Crystal record: Na3MnH6 (R-3)

Na3MnH6 was modelled from Na3CrH6 (R-3; itself a constructed crystal) by replacing Cr by Mn.

Method
Our DFT code relaxed the cell in r2SCAN, with our DFT code's soft PAW datasets, plane waves to 500 eV, Gaussian smearing of 0.1 eV. A copy was also relaxed with the hybrid HSE06 (our DFT code) and PBEsol (our DFT code).

Computing times, on virtual CPUs of a shared AMD EPYC server
Method | k-points | One run
r2SCAN (our DFT code) | 7×7×7 | 62 s on 1 CPU
r2SCAN (GPAW) | 7×7×7 | not given
PBEsol (our DFT code) | 7×7×7 | 42 s on 1 CPU
revTPSS (VASP) | 7×7×7 | not given
B3PW91 (VASP) | 3×3×3 | not given
HSE06 (our DFT code) | 7×7×7 | 50 s on 6 CPUs
PBEsol+DMFT (w2dynamics) | 8×8×8 | not given
One run is the wall time to compute the 10-atom cell from scratch, at fixed geometry with those k-points, plus any analysis of its bands, orbitals and charges, which differs between methods. Semilocal runs correct the energies, forces and stresses of B3PW91 (VASP) for a coarse k-mesh, and a single run's time leaves them out. DMFT's k-points and times are for primitive cells, which can have fewer atoms, and one run covers its bands and all the iterations of its loop.

The formation energy's elemental references include antiferromagnetic fcc Mn. Bulk Na3MnH6 was computed with parallel spins. At its relaxed geometry under PBEsol, the lower of two antiparallel starts ends about 25 meV per magnetic atom higher, and no other order was tried.

Structure
The crystal is trigonal (R-3). Its primitive cell in POSCAR format:
Na3MnH6
1.0
2.6786 1.5465 4.2735
-2.6786 1.5465 4.2735
0 -3.093 4.2735
H Na Mn
6 3 1
Direct
0.2253 0.346 0.707
0.7747 0.654 0.293
0.346 0.707 0.2253
0.654 0.293 0.7747
0.707 0.2253 0.346
0.293 0.7747 0.654
0 0 0
0.7447 0.7447 0.7447
0.2553 0.2553 0.2553
0.5 0.5 0.5

Properties
Property | r2SCAN | HSE06 | PBEsol
Band gap (eV) | 0.83 | 2.52 | 0.00
Formation energy (eV/atom) | −0.203 | −0.123 | −0.135
Spin moment per atom (μB) | 0.20 | 0.20 | 0.20
Volume per atom (Å³) | 10.62 | 10.75 | 10.53

In r2SCAN the valence edge is mainly Mn d; the conduction edge is mainly Mn d. LDA in the program GPAW has no result, as it failed a test of convergence. RPA@r2SCAN in the program VASP has no result, as its orbitals' gap closes on one of its k-meshes. Dynamical mean-field theory (PBEsol+DMFT in w2dynamics; U = 6 eV and J = 0.76 eV on Mn d) describes the paramagnet at 600 K. Such results depend on U and J, and a gap is typically 0.6 eV off. The paramagnet is an insulator, whose states are 95% Mn d just below the gap and 88% just above. It has a gap of about 0.8 eV and unscreened d moments of up to 2.2 μB.

Stability
At 0 K, r2SCAN finds it unstable, with imaginary vibration at the zone centre (down to 46i cm⁻¹).